Relaxed structures from a DFT study of Re on Al's site at the 1/2⟨110⟩ edge dislocation in Al (Fm-3m)

They can include metastable forms and reference structures, such as a clean host or a free molecule. Learned potentials proposed many of the starting structures, and made any amorphous part.

The defect in the dipole's cell (Al743Re), relaxed in PBEsol with the first 502 atoms held:
744
Lattice="44.2214 0 0 0.0733 27.8419 2.4589 0 0 9.8355" pbc="T T T"
Al 5.705 1.381 0.748
Al 17.616 1.38 0.744
Al 8.663 1.494 0.717
Al 11.652 1.538 0.703
Al 14.649 1.497 0.713
Al 35.269 0.74 0.849
Al 29.39 0.795 0.841
Al 38.201 0.826 0.834
Al 26.454 0.918 0.82
Al 41.128 0.952 0.814
Al 23.516 1.069 0.798
Al 44.054 1.094 0.795
Al 2.763 1.239 0.775
Al 20.571 1.227 0.774
Al 29.549 7.71 0.784
Al 26.724 7.805 0.781
Al 23.913 7.932 0.781
Al 43.688 7.966 0.775
Al 2.254 8.104 0.787
Al 21.132 8.079 0.795
Al 18.395 8.247 0.841
Al 4.997 8.258 0.827
Al 32.329 0.727 0.852
Al 7.69 8.405 0.917
Al 15.707 8.394 0.939
Al 10.361 8.413 1.019
Al 13.035 8.398 1.031
Al 7.086 3.719 1.524
Al 16.238 3.718 1.517
Al 10.112 3.793 1.476
Al 13.195 3.79 1.47
Al 33.798 3.027 1.644
Al 27.994 3.139 1.628
Al 30.898 3.052 1.641
Al 36.697 3.073 1.636
Al 39.597 3.172 1.621
Al 25.085 3.265 1.61
Al 42.499 3.298 1.605
Al 1.188 3.435 1.587
Al 22.164 3.411 1.589
Al 4.118 3.578 1.564
Al 19.221 3.568 1.561
Al 25.406 10.202 1.598
Al 22.637 10.352 1.61
Al 3.505 10.539 1.625
Al 19.889 10.521 1.634
Al 22.864 17.443 1.628
Al 20.097 17.596 1.641
Al 6.101 17.719 1.649
Al 17.312 17.719 1.646
Al 8.904 17.8 1.65
Al 11.71 17.828 1.65
Al 14.514 17.8 1.649
Al 6.241 10.697 1.658
Al 17.155 10.689 1.668
Al 8.977 10.79 1.696
Al 11.7 10.8 1.716
Al 14.421 10.78 1.704
Al 11.655 6.036 2.095
Al 8.524 6.027 2.199
Al 14.783 6.018 2.173
Al 5.454 5.922 2.335
Al 17.883 5.912 2.322
Al 32.364 5.342 2.441
Al 29.497 5.393 2.436
Al 35.23 5.352 2.439
Al 38.097 5.42 2.431
Al 26.625 5.492 2.425
Al 40.967 5.527 2.42
Al 23.745 5.62 2.411
Al 43.842 5.652 2.407
Al 2.512 5.784 2.388
Al 20.845 5.761 2.386
Al 24.095 12.63 2.425
Al 21.346 12.799 2.448
Al 24.37 19.717 2.442
Al 1.468 26.739 2.443
Al 22.008 26.727 2.445
Al 4.394 26.88 2.424
Al 19.069 26.879 2.423
Al 7.321 27.003 2.404
Al 16.133 27.007 2.401
Al 4.802 12.976 2.467
Al 18.598 12.964 2.473
Al 7.563 13.094 2.491
Al 10.326 13.146 2.512
Al 13.083 13.143 2.515
Al 15.841 13.085 2.497
Al 21.592 19.866 2.459
Al 4.633 19.992 2.464
Al 18.784 19.995 2.46
Al 7.463 20.091 2.46
Al 10.297 20.148 2.455
Al 13.13 20.15 2.454
Al 15.961 20.096 2.456
Al 27.911 26.417 2.5
Al 24.955 26.569 2.469
Al 42.76 26.595 2.463
Al 22.045 1.147 3.245
Al 1.297 1.166 3.244
Al 4.233 1.311 3.221
Al 19.095 1.305 3.219
Al 7.181 1.444 3.191
Al 16.135 1.446 3.186
Al 10.153 1.526 3.166
Al 13.155 1.528 3.164
Al 28.135 7.753 3.241
Al 25.316 7.866 3.239
Al 0.865 8.034 3.237
Al 22.517 8.003 3.244
Al 33.799 0.723 3.311
Al 30.859 0.752 3.307
Al 36.736 0.776 3.302
Al 27.922 0.852 3.29
Al 39.665 0.886 3.283
Al 24.986 0.992 3.268
Al 42.591 1.023 3.263
Al 3.632 8.179 3.261
Al 19.757 8.16 3.271
Al 6.349 8.34 3.325
Al 17.047 8.333 3.343
Al 22.78 15.08 3.26
Al 20.027 15.244 3.281
Al 6.145 15.385 3.292
Al 17.263 15.379 3.293
Al 8.927 15.467 3.3
Al 11.709 15.494 3.305
Al 14.488 15.464 3.302
Al 26.151 21.96 3.344
Al 23.22 22.108 3.301
Al 3.112 22.243 3.283
Al 20.329 22.245 3.282
Al 5.983 22.359 3.272
Al 8.851 22.444 3.263
Al 14.583 22.448 3.261
Al 17.453 22.364 3.269
Al 11.717 22.477 3.258
Al 9.027 8.428 3.433
Al 11.697 8.394 3.499
Al 14.37 8.41 3.452
Al 11.652 3.796 3.923
Al 2.65 3.506 4.036
Al 20.697 3.488 4.035
Al 17.735 3.647 4
Al 5.596 3.651 4.005
Al 8.59 3.769 3.958
Al 14.726 3.768 3.95
Al 32.348 3.03 4.102
Al 35.247 3.042 4.1
Al 29.447 3.089 4.094
Al 38.147 3.118 4.088
Al 26.541 3.199 4.078
Al 41.047 3.233 4.072
Al 23.627 3.337 4.059
Al 43.952 3.366 4.055
Al 26.798 10.138 4.054
Al 24.019 10.274 4.062
Al 21.261 10.434 4.079
Al 2.13 10.458 4.072
Al 4.874 10.62 4.099
Al 18.521 10.609 4.109
Al 15.787 10.747 4.146
Al 7.609 10.757 4.136
Al 24.239 17.359 4.075
Al 21.483 17.522 4.095
Al 4.702 17.663 4.107
Al 18.706 17.662 4.103
Al 7.502 17.765 4.108
Al 10.307 17.821 4.109
Al 13.113 17.821 4.108
Al 15.914 17.766 4.107
Al 24.828 24.307 4.126
Al 1.567 24.467 4.101
Al 21.895 24.46 4.102
Al 4.472 24.598 4.084
Al 18.979 24.6 4.082
Al 7.372 24.71 4.068
Al 16.072 24.715 4.065
Al 10.271 24.779 4.057
Al 13.17 24.782 4.056
Al 10.341 10.801 4.169
Al 13.059 10.794 4.173
Al 10.096 6.039 4.586
Al 13.213 6.032 4.57
Al 6.968 5.985 4.738
Al 16.353 5.978 4.715
Al 19.376 5.836 4.822
Al 3.973 5.853 4.828
Al 11.724 27.094 4.846
Al 33.797 5.339 4.899
Al 28.062 5.438 4.89
Al 30.931 5.361 4.898
Al 36.663 5.38 4.894
Al 39.532 5.47 4.885
Al 25.187 5.554 4.878
Al 42.403 5.588 4.873
Al 1.063 5.718 4.858
Al 22.299 5.689 4.859
Al 25.473 12.552 4.875
Al 22.72 12.714 4.894
Al 3.424 12.899 4.914
Al 19.973 12.884 4.919
Al 6.181 13.042 4.938
Al 17.221 13.032 4.944
Al 22.986 19.793 4.912
Al 20.191 19.933 4.919
Al 6.047 20.046 4.921
Al 17.374 20.05 4.917
Al 8.88 20.126 4.916
Al 14.546 20.129 4.914
Al 11.713 20.156 4.913
Al 26.432 26.49 4.943
Al 23.481 26.648 4.915
Al 44.226 26.667 4.911
Al 2.931 26.811 4.892
Al 20.538 26.804 4.893
Al 5.857 26.946 4.872
Al 17.601 26.947 4.871
Al 8.787 27.05 4.854
Al 14.664 27.054 4.852
Al 8.945 13.128 4.961
Al 14.462 13.121 4.967
Al 11.705 13.151 4.976
Al 29.393 26.355 4.975
Al 8.663 1.494 5.635
Al 11.652 1.538 5.621
Al 14.649 1.497 5.631
Al 26.454 0.919 5.738
Al 41.128 0.952 5.732
Al 23.516 1.069 5.716
Al 44.054 1.094 5.713
Al 2.763 1.239 5.692
Al 20.571 1.227 5.692
Al 5.705 1.381 5.666
Al 17.616 1.38 5.662
Al 29.549 7.71 5.702
Al 26.724 7.805 5.698
Al 23.913 7.932 5.698
Al 43.688 7.966 5.693
Al 2.254 8.104 5.704
Al 21.132 8.079 5.712
Al 4.997 8.258 5.745
Al 24.154 14.994 5.707
Al 21.405 15.164 5.73
Al 4.758 15.325 5.746
Al 18.647 15.317 5.747
Al 21.772 22.178 5.749
Al 4.548 22.304 5.736
Al 18.89 22.308 5.734
Al 7.418 22.407 5.726
Al 16.018 22.412 5.723
Al 10.284 22.468 5.719
Al 13.15 22.47 5.718
Al 32.329 0.727 5.77
Al 35.269 0.74 5.767
Al 29.39 0.795 5.759
Al 38.201 0.826 5.752
Al 18.395 8.247 5.759
Al 7.69 8.405 5.835
Al 7.536 15.433 5.756
Al 15.876 15.428 5.757
Al 10.318 15.488 5.762
Al 13.099 15.486 5.763
Al 24.678 22.036 5.776
Al 10.361 8.413 5.937
Al 13.035 8.397 5.948
Al 15.707 8.394 5.856
Al 7.086 3.719 6.442
Al 16.238 3.718 6.435
Al 10.112 3.792 6.393
Al 13.195 3.789 6.388
Al 27.994 3.139 6.546
Al 39.597 3.172 6.539
Al 25.085 3.265 6.528
Al 42.499 3.298 6.522
Al 1.188 3.435 6.505
Al 22.164 3.411 6.507
Al 4.118 3.578 6.481
Al 19.221 3.568 6.479
Al 25.406 10.202 6.516
Al 22.637 10.352 6.528
Al 3.505 10.539 6.543
Al 22.864 17.443 6.545
Al 20.435 24.532 6.55
Al 5.922 24.658 6.534
Al 17.525 24.662 6.532
Al 8.822 24.752 6.52
Al 11.72 24.79 6.514
Al 14.621 24.756 6.518
Al 33.798 3.027 6.561
Al 30.898 3.052 6.558
Al 36.697 3.073 6.554
Al 19.889 10.521 6.552
Al 6.241 10.697 6.576
Al 17.155 10.689 6.586
Al 8.977 10.79 6.614
Al 11.7 10.8 6.634
Al 14.421 10.78 6.622
Al 20.097 17.596 6.559
Al 6.101 17.719 6.567
Al 17.312 17.719 6.564
Al 8.904 17.8 6.567
Al 11.71 17.828 6.567
Al 14.514 17.8 6.566
Al 26.307 24.227 6.601
Al 23.359 24.385 6.572
Al 3.02 24.534 6.551
Al 11.655 6.036 7.013
Al 8.525 6.027 7.116
Al 14.782 6.018 7.09
Al 17.883 5.912 7.24
Al 38.097 5.42 7.349
Al 26.625 5.492 7.343
Al 40.967 5.527 7.338
Al 23.745 5.62 7.328
Al 43.842 5.652 7.325
Al 2.512 5.784 7.306
Al 20.845 5.761 7.304
Al 5.454 5.922 7.253
Al 24.095 12.63 7.343
Al 4.394 26.88 7.342
Al 19.069 26.879 7.341
Al 7.321 27.003 7.321
Al 16.133 27.007 7.319
Al 10.255 27.081 7.307
Al 13.195 27.084 7.307
Al 32.364 5.342 7.358
Al 29.497 5.393 7.354
Al 35.23 5.352 7.356
Al 21.346 12.799 7.365
Al 4.802 12.976 7.385
Al 18.598 12.964 7.391
Al 7.563 13.094 7.408
Al 10.326 13.146 7.43
Al 13.083 13.143 7.433
Al 15.841 13.085 7.415
Al 24.37 19.717 7.36
Al 21.592 19.866 7.376
Al 4.633 19.992 7.382
Al 18.784 19.995 7.377
Al 7.463 20.091 7.377
Al 10.297 20.148 7.373
Al 13.13 20.15 7.372
Al 15.961 20.096 7.374
Al 27.911 26.417 7.418
Al 24.955 26.569 7.387
Al 42.76 26.595 7.38
Al 1.468 26.739 7.361
Al 22.008 26.727 7.363
Al 4.233 1.311 8.139
Al 19.095 1.305 8.136
Al 7.181 1.444 8.108
Al 16.135 1.446 8.104
Al 10.153 1.526 8.083
Al 13.154 1.528 8.081
Al 33.799 0.723 8.229
Al 30.859 0.752 8.224
Al 36.736 0.776 8.219
Al 27.922 0.852 8.207
Al 39.665 0.886 8.2
Al 24.986 0.992 8.185
Al 42.591 1.023 8.18
Al 22.045 1.147 8.163
Al 1.297 1.166 8.161
Al 28.135 7.753 8.158
Al 25.316 7.866 8.156
Al 0.865 8.034 8.155
Al 22.518 8.003 8.161
Al 3.632 8.179 8.178
Al 19.757 8.159 8.188
Al 6.349 8.34 8.242
Al 22.78 15.08 8.178
Al 20.027 15.244 8.198
Al 6.145 15.385 8.21
Al 17.263 15.379 8.211
Al 8.927 15.467 8.218
Al 11.709 15.494 8.223
Al 14.488 15.464 8.22
Al 23.22 22.108 8.219
Al 3.112 22.243 8.201
Al 20.329 22.245 8.2
Al 5.983 22.359 8.19
Al 8.851 22.444 8.18
Al 14.583 22.448 8.178
Al 17.453 22.364 8.187
Al 11.717 22.477 8.176
Al 17.047 8.334 8.26
Al 26.151 21.96 8.262
Al 9.026 8.428 8.35
Al 11.697 8.394 8.416
Al 14.37 8.41 8.369
Al 11.652 3.796 8.841
Al 17.735 3.647 8.917
Al 5.597 3.651 8.922
Al 8.59 3.769 8.875
Al 14.726 3.768 8.867
Al 32.348 3.03 9.02
Al 35.247 3.042 9.017
Al 29.447 3.089 9.011
Al 38.147 3.118 9.005
Al 26.541 3.199 8.996
Al 41.047 3.233 8.989
Al 23.627 3.337 8.976
Al 43.952 3.366 8.972
Al 2.649 3.506 8.953
Al 20.697 3.488 8.953
Al 26.798 10.138 8.971
Al 24.019 10.274 8.979
Al 21.261 10.434 8.996
Al 2.13 10.458 8.99
Al 4.874 10.62 9.017
Al 18.522 10.609 9.026
Al 24.239 17.359 8.993
Al 21.483 17.522 9.012
Al 4.702 17.663 9.024
Al 18.706 17.662 9.021
Al 7.502 17.765 9.025
Al 10.307 17.821 9.026
Al 13.113 17.821 9.025
Al 15.914 17.766 9.024
Al 24.828 24.307 9.044
Al 1.567 24.467 9.018
Al 21.895 24.46 9.019
Al 4.472 24.598 9.001
Al 18.979 24.6 8.999
Al 7.372 24.71 8.985
Al 16.072 24.715 8.983
Al 10.271 24.779 8.975
Al 13.17 24.782 8.974
Al 15.787 10.747 9.063
Al 7.609 10.757 9.053
Al 10.341 10.801 9.086
Al 13.059 10.794 9.09
Al 10.095 6.039 9.503
Al 13.213 6.032 9.488
Al 16.352 5.978 9.631
Al 19.376 5.836 9.739
Al 3.973 5.853 9.745
Al 6.968 5.985 9.654
Al 33.797 5.339 9.816
Al 28.062 5.438 9.807
Al 30.931 5.361 9.815
Al 36.663 5.38 9.811
Al 39.532 5.47 9.802
Al 25.187 5.554 9.795
Al 42.403 5.588 9.79
Al 1.063 5.718 9.775
Al 22.299 5.689 9.777
Al 25.473 12.552 9.792
Al 22.72 12.714 9.812
Al 3.424 12.899 9.832
Al 19.973 12.884 9.837
Al 22.986 19.793 9.829
Al 20.191 19.933 9.836
Al 6.047 20.046 9.838
Al 17.374 20.05 9.834
Al 8.88 20.126 9.833
Al 14.546 20.129 9.831
Al 11.713 20.156 9.83
Al 23.481 26.648 9.833
Al 44.226 26.667 9.828
Al 2.931 26.811 9.81
Al 20.538 26.804 9.81
Al 5.857 26.946 9.79
Al 17.601 26.948 9.788
Al 8.787 27.05 9.771
Al 11.724 27.094 9.764
Al 14.664 27.054 9.77
Al 6.181 13.042 9.855
Al 17.221 13.032 9.861
Al 8.945 13.128 9.878
Al 14.462 13.122 9.884
Al 11.705 13.151 9.893
Al 29.393 26.355 9.893
Al 26.432 26.49 9.86
Al 24.154 14.994 10.624
Al 21.405 15.164 10.648
Al 7.418 22.407 10.643
Al 16.018 22.412 10.64
Al 10.284 22.468 10.636
Al 13.15 22.47 10.635
Al 4.758 15.325 10.664
Al 18.647 15.317 10.664
Al 7.536 15.433 10.673
Al 15.876 15.428 10.674
Al 10.318 15.488 10.68
Al 13.099 15.486 10.681
Al 24.677 22.036 10.693
Al 21.772 22.178 10.667
Al 4.548 22.304 10.654
Al 18.89 22.308 10.651
Al 17.525 24.662 11.449
Al 8.822 24.751 11.437
Al 11.72 24.79 11.431
Al 14.621 24.756 11.435
Al 26.307 24.227 11.519
Al 23.359 24.385 11.489
Al 3.02 24.534 11.468
Al 20.435 24.532 11.468
Al 5.922 24.658 11.452
Al 10.255 27.081 12.225
Al 13.195 27.084 12.224
Al 32.384 7.667 0.787
Al 35.219 7.674 0.789
Al 38.044 7.739 0.785
Al 40.872 7.844 0.777
Al 31.082 17.024 1.54
Al 33.826 16.991 1.544
Al 30.995 10.006 1.593
Al 33.805 9.993 1.598
Al 28.194 10.082 1.593
Al 36.603 10.063 1.597
Al 39.398 10.122 1.6
Al 42.195 10.237 1.598
Al 0.749 10.382 1.605
Re 36.497 17.024 1.576
Al 28.345 17.107 1.571
Al 39.186 17.143 1.591
Al 25.61 17.271 1.604
Al 41.969 17.305 1.626
Al 0.516 17.456 1.64
Al 3.302 17.599 1.646
Al 35.121 19.296 2.247
Al 32.466 19.404 2.196
Al 29.788 19.41 2.28
Al 37.756 19.355 2.342
Al 32.399 12.316 2.403
Al 29.625 12.373 2.404
Al 35.19 12.38 2.407
Al 26.855 12.482 2.41
Al 37.965 12.451 2.417
Al 40.75 12.507 2.426
Al 43.509 12.661 2.433
Al 2.045 12.821 2.447
Al 27.1 19.547 2.389
Al 40.453 19.575 2.415
Al 43.231 19.728 2.46
Al 1.811 19.865 2.466
Al 30.889 26.304 2.529
Al 33.896 26.267 2.529
Al 36.866 26.331 2.513
Al 39.817 26.448 2.484
Al 30.966 7.679 3.245
Al 33.798 7.659 3.248
Al 36.632 7.699 3.242
Al 39.463 7.782 3.24
Al 42.283 7.902 3.234
Al 33.759 14.632 3.214
Al 31.024 14.673 3.205
Al 28.278 14.768 3.216
Al 36.551 14.771 3.175
Al 25.525 14.911 3.236
Al 39.347 14.775 3.252
Al 42.08 14.937 3.264
Al 0.606 15.104 3.271
Al 3.37 15.256 3.282
Al 41.557 21.973 3.317
Al 0.238 22.111 3.296
Al 38.599 21.826 3.366
Al 35.527 21.715 3.51
Al 29.205 21.821 3.462
Al 32.366 21.771 3.584
Al 35.166 17.017 3.944
Al 32.449 16.987 3.991
Al 29.716 17.056 4.013
Al 37.847 17.077 3.977
Al 26.978 17.185 4.047
Al 29.592 10.037 4.054
Al 32.398 9.991 4.055
Al 35.203 10 4.051
Al 38.004 10.066 4.051
Al 40.801 10.173 4.058
Al 43.587 10.307 4.062
Al 40.581 17.205 4.06
Al 43.35 17.382 4.093
Al 1.906 17.53 4.103
Al 39.931 24.177 4.136
Al 42.874 24.324 4.117
Al 30.82 24.033 4.21
Al 33.93 23.993 4.22
Al 36.954 24.044 4.183
Al 27.796 24.148 4.161
Al 31.13 19.392 4.682
Al 33.797 19.385 4.663
Al 36.447 19.383 4.839
Al 28.45 19.462 4.797
Al 39.105 19.483 4.849
Al 31.008 12.336 4.866
Al 33.794 12.315 4.869
Al 28.236 12.42 4.866
Al 36.578 12.358 4.864
Al 39.361 12.447 4.883
Al 42.133 12.579 4.892
Al 0.67 12.739 4.898
Al 25.742 19.633 4.88
Al 41.836 19.643 4.893
Al 0.408 19.798 4.923
Al 3.219 19.931 4.924
Al 41.291 26.523 4.93
Al 32.393 26.269 4.988
Al 35.385 26.29 4.985
Al 38.344 26.385 4.954
Al 35.173 14.687 5.619
Al 37.935 14.754 5.64
Al 32.383 7.663 5.707
Al 35.217 7.675 5.705
Al 38.047 7.739 5.701
Al 40.874 7.84 5.696
Al 29.656 14.717 5.67
Al 32.408 14.657 5.667
Al 26.899 14.832 5.683
Al 40.699 14.861 5.718
Al 43.448 15.022 5.727
Al 1.99 15.179 5.734
Al 1.678 22.178 5.748
Al 27.656 21.884 5.848
Al 40.092 21.908 5.784
Al 43.015 22.041 5.759
Al 37.074 21.794 5.92
Al 33.934 21.749 6.036
Al 30.797 21.782 5.998
Al 30.996 10.009 6.515
Al 33.802 9.987 6.518
Al 36.604 10.031 6.514
Al 28.196 10.084 6.514
Al 39.402 10.112 6.518
Al 42.194 10.239 6.519
Al 0.749 10.384 6.526
Al 31.077 17.029 6.461
Al 33.792 16.999 6.453
Al 36.514 17.025 6.482
Al 28.341 17.109 6.489
Al 39.241 17.144 6.523
Al 25.609 17.273 6.522
Al 41.979 17.303 6.543
Al 0.523 17.455 6.557
Al 3.303 17.598 6.565
Al 29.302 24.077 6.643
Al 38.454 24.12 6.614
Al 41.411 24.258 6.581
Al 0.114 24.396 6.564
Al 32.37 24.01 6.682
Al 35.446 24.008 6.67
Al 32.447 19.424 7.113
Al 35.112 19.338 7.223
Al 29.781 19.412 7.201
Al 32.407 12.328 7.323
Al 35.187 12.333 7.323
Al 29.626 12.381 7.324
Al 37.968 12.398 7.33
Al 26.854 12.482 7.328
Al 40.741 12.521 7.344
Al 37.784 19.411 7.332
Al 27.098 19.547 7.307
Al 40.49 19.592 7.338
Al 43.508 12.668 7.353
Al 2.046 12.821 7.364
Al 43.241 19.73 7.373
Al 1.817 19.865 7.385
Al 30.887 26.303 7.441
Al 33.89 26.27 7.448
Al 36.866 26.328 7.43
Al 39.821 26.454 7.4
Al 31.059 14.696 8.129
Al 33.819 14.671 8.133
Al 36.554 14.686 8.076
Al 28.284 14.768 8.133
Al 30.966 7.68 8.163
Al 33.801 7.665 8.167
Al 36.632 7.7 8.162
Al 39.46 7.789 8.159
Al 42.282 7.902 8.153
Al 39.289 14.806 8.171
Al 25.528 14.909 8.154
Al 42.048 14.956 8.186
Al 0.6 15.102 8.19
Al 3.369 15.255 8.201
Al 41.571 21.99 8.225
Al 0.242 22.114 8.212
Al 38.618 21.864 8.284
Al 29.202 21.824 8.378
Al 32.359 21.78 8.515
Al 35.504 21.753 8.452
Al 32.458 17.036 8.922
Al 29.718 17.055 8.932
Al 29.596 10.042 8.971
Al 32.4 9.996 8.975
Al 35.207 10.007 8.976
Al 37.998 10.074 8.977
Al 40.797 10.179 8.978
Al 43.583 10.312 8.979
Al 35.173 16.993 8.989
Al 37.853 17.066 9.024
Al 26.979 17.182 8.964
Al 40.582 17.245 9
Al 43.35 17.379 9.011
Al 1.907 17.528 9.021
Al 42.88 24.331 9.032
Al 30.82 24.036 9.125
Al 33.917 24.006 9.144
Al 36.958 24.047 9.101
Al 27.795 24.149 9.079
Al 39.942 24.193 9.058
Al 31.102 19.416 9.606
Al 33.759 19.446 9.57
Al 36.451 19.288 9.738
Al 28.439 19.461 9.718
Al 31.018 12.347 9.778
Al 33.798 12.322 9.784
Al 28.239 12.423 9.782
Al 36.577 12.416 9.796
Al 39.352 12.458 9.802
Al 42.123 12.593 9.804
Al 0.667 12.742 9.816
Al 25.739 19.632 9.798
Al 39.143 19.554 9.769
Al 41.861 19.669 9.819
Al 0.412 19.796 9.841
Al 3.222 19.93 9.842
Al 32.384 26.276 9.908
Al 35.384 26.291 9.904
Al 38.346 26.388 9.875
Al 41.295 26.525 9.851
Al 29.664 14.719 10.58
Al 32.439 14.671 10.582
Al 35.199 14.735 10.604
Al 26.903 14.832 10.602
Al 37.906 14.808 10.625
Al 40.669 14.875 10.636
Al 43.441 15.024 10.64
Al 1.986 15.179 10.654
Al 40.112 21.932 10.715
Al 43.017 22.05 10.678
Al 1.676 22.177 10.666
Al 37.087 21.727 10.803
Al 27.656 21.886 10.766
Al 30.78 21.794 10.922
Al 33.937 21.76 10.976
Al 38.442 24.1 11.534
Al 41.415 24.261 11.508
Al 0.115 24.397 11.486
Al 32.367 24.012 11.602
Al 35.467 23.99 11.58
Al 29.301 24.081 11.561
